Relaxed structures: P4/nmm SrTiN2(001) on Fd-3m Si(111)

5 cells of SrTiN2(001) on 6 of Si(111), with [100] along [10-1]; the film is strained by +2.9% and −0.9% in the plane and −0.6% along its normal. The learned potential PET-MAD placed the film on the substrate, for up to three pairs of terminations. DFT then relaxed up to 6 Å on each side of the interface, with the rest of the substrate held and the rest of the film rigid, and the same atoms of each slab alone.

The interface (6 H, 60 N, 96 Si, 30 Sr and 30 Ti atoms), relaxed in r2SCAN+rVV10:
222
Lattice="3.8403 0 0 0 19.9548 0 0 0 60.48" pbc="T T F"
H 0.012 0.006 6.519
H 1.932 3.332 6.519
H 0.012 6.657 6.519
H 1.932 9.983 6.519
H 0.012 13.309 6.519
H 1.932 16.635 6.519
Si 0.009 0.004 8.013
Si 1.929 3.33 8.013
Si 0.009 6.655 8.013
Si 1.929 9.981 8.013
Si 0.009 13.307 8.013
Si 1.929 16.633 8.013
Si 1.928 1.111 8.769
Si 0.008 4.437 8.769
Si 1.928 7.763 8.769
Si 0.008 11.088 8.769
Si 1.928 14.414 8.769
Si 0.008 17.74 8.769
Si 1.929 1.112 11.118
Si 0.009 4.438 11.118
Si 1.929 7.764 11.118
Si 0.009 11.09 11.118
Si 1.929 14.415 11.118
Si 0.009 17.741 11.118
Si 0.01 2.22 11.897
Si 1.93 5.546 11.897
Si 0.01 8.872 11.897
Si 1.93 12.198 11.897
Si 0.01 15.523 11.897
Si 1.93 18.849 11.897
Si 0 2.217 14.244
Si 1.92 5.543 14.244
Si 0 8.869 14.244
Si 1.92 12.195 14.244
Si 0 15.52 14.244
Si 1.92 18.846 14.244
Si 0 0 15.028
Si 1.92 3.326 15.028
Si 0 6.652 15.028
Si 1.92 9.977 15.028
Si 0 13.303 15.028
Si 1.92 16.629 15.028
Si 0 0 17.38
Si 1.92 3.326 17.38
Si 0 6.652 17.38
Si 1.92 9.977 17.38
Si 0 13.303 17.38
Si 1.92 16.629 17.38
Si 1.92 1.109 18.163
Si 0 4.434 18.163
Si 1.92 7.76 18.163
Si 0 11.086 18.163
Si 1.92 14.412 18.163
Si 0 17.738 18.163
Si 1.92 1.109 20.515
Si 0 4.434 20.515
Si 1.92 7.76 20.515
Si 0 11.086 20.515
Si 1.92 14.412 20.515
Si 0 17.738 20.515
Si 0 2.217 21.299
Si 1.92 5.543 21.299
Si 0 8.869 21.299
Si 1.92 12.195 21.299
Si 0 15.52 21.299
Si 1.92 18.846 21.299
Si 0 2.217 23.651
Si 1.92 5.543 23.651
Si 0 8.869 23.651
Si 1.92 12.195 23.651
Si 0 15.52 23.651
Si 1.92 18.846 23.651
Si 0 0 24.435
Si 1.92 3.326 24.435
Si 0 6.652 24.435
Si 1.92 9.977 24.435
Si 0 13.303 24.435
Si 1.92 16.629 24.435
Si 1.918 3.303 26.821
Si 3.838 6.589 26.806
Si 1.918 9.966 26.754
Si 3.838 13.299 26.78
Si 1.918 16.642 26.774
Si 3.838 0.04 26.887
Si 1.918 7.746 27.483
Si 3.838 11.071 27.507
Si 1.918 14.425 27.519
Si 3.838 17.737 27.554
Si 3.838 4.374 27.667
Si 1.917 1.146 27.764
Si 1.915 7.771 29.811
Si 3.836 10.992 29.855
Si 1.916 14.398 29.869
Si 3.836 17.68 29.923
Si 3.836 4.313 30.095
Si 1.915 1.173 30.227
Si 1.917 12.149 30.32
Si 1.916 5.553 30.413
Si 1.916 18.8 30.492
Si 3.836 8.816 30.634
Si 3.836 15.45 30.664
Si 3.835 2.195 31.345
N 3.834 2.27 33.101
Sr 1.913 8.365 33.221
Sr 1.914 16.263 33.195
Sr 1.913 0.086 33.372
Sr 1.913 4.529 33.351
Sr 1.912 12.276 33.413
N 3.833 14.296 33.529
N 3.833 6.303 33.557
N 3.833 10.314 33.579
N 3.833 18.251 33.565
Ti 3.833 2.298 35.121
Ti 3.833 6.323 35.335
Ti 3.833 10.286 35.35
Ti 3.833 14.303 35.319
Ti 3.833 18.242 35.343
N 3.833 0.39 35.83
N 1.913 2.3 35.761
N 3.833 4.21 35.822
N 3.833 8.263 35.935
N 3.833 12.3 35.897
N 3.833 16.301 35.933
N 1.913 6.232 36.069
N 1.913 10.28 36.099
N 1.913 14.302 36.069
N 1.913 18.328 36.074
Ti 1.913 0.323 36.584
Ti 1.913 4.287 36.581
Ti 1.913 8.299 36.618
Ti 1.913 12.291 36.619
Ti 1.913 16.268 36.616
N 1.913 0.312 38.422
N 1.913 4.303 38.422
N 1.913 8.294 38.422
N 1.913 12.285 38.422
N 1.913 16.276 38.422
Sr 3.833 2.307 38.519
Sr 3.833 6.298 38.519
Sr 3.833 10.289 38.519
Sr 3.833 14.28 38.519
Sr 3.833 18.271 38.519
Sr 1.912 0.311 41.009
Sr 1.912 4.302 41.009
Sr 1.912 8.293 41.009
Sr 1.912 12.284 41.009
Sr 1.912 16.275 41.009
N 3.833 2.307 41.105
N 3.833 6.298 41.105
N 3.833 10.289 41.105
N 3.833 14.28 41.105
N 3.833 18.271 41.105
Ti 3.833 2.307 42.93
Ti 3.833 6.298 42.93
Ti 3.833 10.289 42.93
Ti 3.833 14.28 42.93
Ti 3.833 18.271 42.93
N 3.833 0.312 43.511
N 3.833 4.303 43.511
N 3.833 8.294 43.511
N 3.833 12.285 43.511
N 3.833 16.276 43.511
N 1.913 2.308 43.666
N 1.913 6.299 43.666
N 1.913 10.29 43.666
N 1.913 14.281 43.666
N 1.913 18.272 43.666
Ti 1.913 0.312 44.246
Ti 1.913 4.303 44.246
Ti 1.913 8.294 44.246
Ti 1.913 12.285 44.246
Ti 1.913 16.276 44.246
N 1.913 0.312 46.071
N 1.913 4.303 46.071
N 1.913 8.294 46.071
N 1.913 12.285 46.071
N 1.913 16.276 46.071
Sr 3.833 2.307 46.167
Sr 3.833 6.298 46.167
Sr 3.833 10.289 46.167
Sr 3.833 14.28 46.167
Sr 3.833 18.271 46.167
Sr 1.912 0.311 48.658
Sr 1.912 4.302 48.658
Sr 1.912 8.293 48.658
Sr 1.912 12.284 48.658
Sr 1.912 16.275 48.658
N 3.833 2.307 48.754
N 3.833 6.298 48.754
N 3.833 10.289 48.754
N 3.833 14.28 48.754
N 3.833 18.271 48.754
Ti 3.834 2.308 50.577
Ti 3.834 6.299 50.577
Ti 3.834 10.29 50.577
Ti 3.834 14.281 50.577
Ti 3.834 18.272 50.577
N 3.832 0.314 51.134
N 3.832 4.305 51.134
N 3.832 8.296 51.134
N 3.832 12.287 51.134
N 3.832 16.278 51.134
N 1.912 2.309 51.322
N 1.912 6.3 51.322
N 1.912 10.291 51.322
N 1.912 14.282 51.322
N 1.912 18.273 51.322
Ti 1.914 0.312 51.88
Ti 1.914 4.303 51.88
Ti 1.914 8.294 51.88
Ti 1.914 12.285 51.88
Ti 1.914 16.276 51.88
N 1.914 0.308 53.692
N 1.914 4.299 53.692
N 1.914 8.29 53.692
N 1.914 12.281 53.692
N 1.914 16.272 53.692
Sr 0 2.307 53.829
Sr 0 6.298 53.829
Sr 0 10.289 53.829
Sr 0 14.28 53.829
Sr 0 18.271 53.829

The strained slab of P4/nmm SrTiN2(001) alone (60 N, 30 Sr and 30 Ti atoms), relaxed in r2SCAN+rVV10:
120
Lattice="3.8403 0 0 0 19.9548 0 0 0 33.6" pbc="T T F"
Sr 1.915 0.3 6.588
Sr 1.915 4.291 6.588
Sr 1.914 8.282 6.588
Sr 1.915 12.273 6.589
Sr 1.914 16.264 6.588
N 3.833 2.296 6.697
N 3.833 6.287 6.697
N 3.833 10.278 6.697
N 3.833 14.269 6.697
N 3.833 18.26 6.697
Ti 3.833 2.296 8.503
Ti 3.833 6.287 8.503
Ti 3.833 10.278 8.503
Ti 3.833 14.269 8.503
Ti 3.833 18.26 8.503
N 3.832 0.3 9.081
N 3.832 4.291 9.081
N 3.832 8.282 9.081
N 3.832 12.273 9.081
N 3.832 16.264 9.081
N 1.912 2.296 9.238
N 1.912 6.287 9.238
N 1.912 10.278 9.238
N 1.912 14.269 9.238
N 1.912 18.26 9.238
Ti 1.912 0.3 9.818
Ti 1.912 4.291 9.818
Ti 1.912 8.282 9.818
Ti 1.912 12.273 9.818
Ti 1.912 16.264 9.818
N 1.912 0.301 11.634
N 1.912 4.292 11.634
N 1.912 8.283 11.634
N 1.912 12.274 11.634
N 1.912 16.265 11.634
Sr 3.832 2.296 11.73
Sr 3.832 6.287 11.73
Sr 3.832 10.278 11.73
Sr 3.832 14.268 11.73
Sr 3.832 18.259 11.73
Sr 1.911 0.3 14.221
Sr 1.911 4.291 14.221
Sr 1.911 8.282 14.221
Sr 1.911 12.273 14.221
Sr 1.911 16.264 14.221
N 3.832 2.296 14.317
N 3.832 6.287 14.317
N 3.832 10.278 14.317
N 3.832 14.269 14.317
N 3.832 18.26 14.317
Ti 3.832 2.296 16.141
Ti 3.832 6.287 16.141
Ti 3.832 10.278 16.141
Ti 3.832 14.269 16.141
Ti 3.832 18.26 16.141
N 3.833 0.301 16.723
N 3.833 4.292 16.723
N 3.833 8.283 16.723
N 3.833 12.274 16.723
N 3.833 16.265 16.723
N 1.912 2.297 16.877
N 1.912 6.288 16.877
N 1.912 10.279 16.877
N 1.912 14.27 16.877
N 1.912 18.261 16.877
Ti 1.912 0.301 17.458
Ti 1.912 4.292 17.458
Ti 1.912 8.283 17.458
Ti 1.912 12.274 17.458
Ti 1.912 16.265 17.458
N 1.912 0.301 19.283
N 1.912 4.292 19.283
N 1.912 8.283 19.283
N 1.912 12.274 19.283
N 1.912 16.265 19.283
Sr 3.832 2.296 19.379
Sr 3.832 6.287 19.379
Sr 3.832 10.278 19.379
Sr 3.832 14.268 19.379
Sr 3.832 18.259 19.379
Sr 1.911 0.3 21.869
Sr 1.911 4.291 21.869
Sr 1.911 8.282 21.869
Sr 1.911 12.273 21.869
Sr 1.911 16.264 21.869
N 3.832 2.296 21.965
N 3.832 6.287 21.965
N 3.832 10.278 21.965
N 3.832 14.269 21.965
N 3.832 18.26 21.965
Ti 3.833 2.297 23.789
Ti 3.833 6.288 23.789
Ti 3.833 10.279 23.789
Ti 3.833 14.27 23.789
Ti 3.833 18.261 23.789
N 3.831 0.303 24.345
N 3.831 4.294 24.345
N 3.831 8.285 24.345
N 3.831 12.276 24.345
N 3.831 16.267 24.345
N 1.911 2.298 24.534
N 1.911 6.289 24.534
N 1.911 10.28 24.534
N 1.911 14.271 24.534
N 1.911 18.262 24.534
Ti 1.913 0.301 25.091
Ti 1.913 4.292 25.091
Ti 1.913 8.283 25.091
Ti 1.913 12.274 25.091
Ti 1.913 16.265 25.091
N 1.913 0.297 26.904
N 1.913 4.288 26.904
N 1.913 8.279 26.904
N 1.913 12.27 26.904
N 1.913 16.261 26.904
Sr 3.84 2.296 27.041
Sr 3.84 6.287 27.041
Sr 3.84 10.278 27.041
Sr 3.84 14.269 27.041
Sr 3.84 18.26 27.041
